RbCuMgF4 (P4/mmm)

This crystal was built from CsLiMgF4 (P4/mmm; itself a randomly generated crystal) by replacing Cs by Rb, then replacing Li by Cu.

Method
We optimised the atoms and lattice with plane-wave PBEsol in VASP, keeping the symmetry. We then ran LAK (VASP) on the result. For comparison we relaxed it with the machine-learned potential SevenNet-0.

Computing times, on virtual CPUs of a shared server
Method | k-points | One run
PBEsol (VASP) | 7×7×4 | 54 s on 1 CPU
LAK (VASP) | 7×7×4 | 8.8 min on 1 CPU
SevenNet-0 | n/a | under 1 s on 1 CPU
One run is the wall time to compute the 7-atom cell from scratch, at fixed geometry with those k-points, plus any analysis of its bands, orbitals and charges, which differs between methods.

A machine-learned potential finds that this structure, once disturbed, distorts and gains at least 115 meV per atom.

Structure
The crystal is tetragonal, P4/mmm (No. 123), with a = 4.092 Å, c = 6.727 Å. Its sites are Cu 1c (1/2, 1/2, 0); F 2f (0, 1/2, 0), 2g (0, 0, 0.282); Mg 1a (0, 0, 0); Rb 1d (1/2, 1/2, 1/2). Mg has 6 F at 1.90 to 2.05 Å.

Properties
Property | Method and value
Band gap (eV) | PBEsol gives 0.00, LAK gives 0.45
Formation energy (eV/atom) | PBEsol gives −2.366, SevenNet-0 gives −2.401
Volume per atom (Å³) | PBEsol gives 16.09, SevenNet-0 gives 16.67
Highest TO phonon at Γ (cm⁻¹) | PBEsol gives 552, SevenNet-0 gives 519

It has no band gap in PBEsol.

Stability
At 0 K, SevenNet-0 finds it unstable against strain.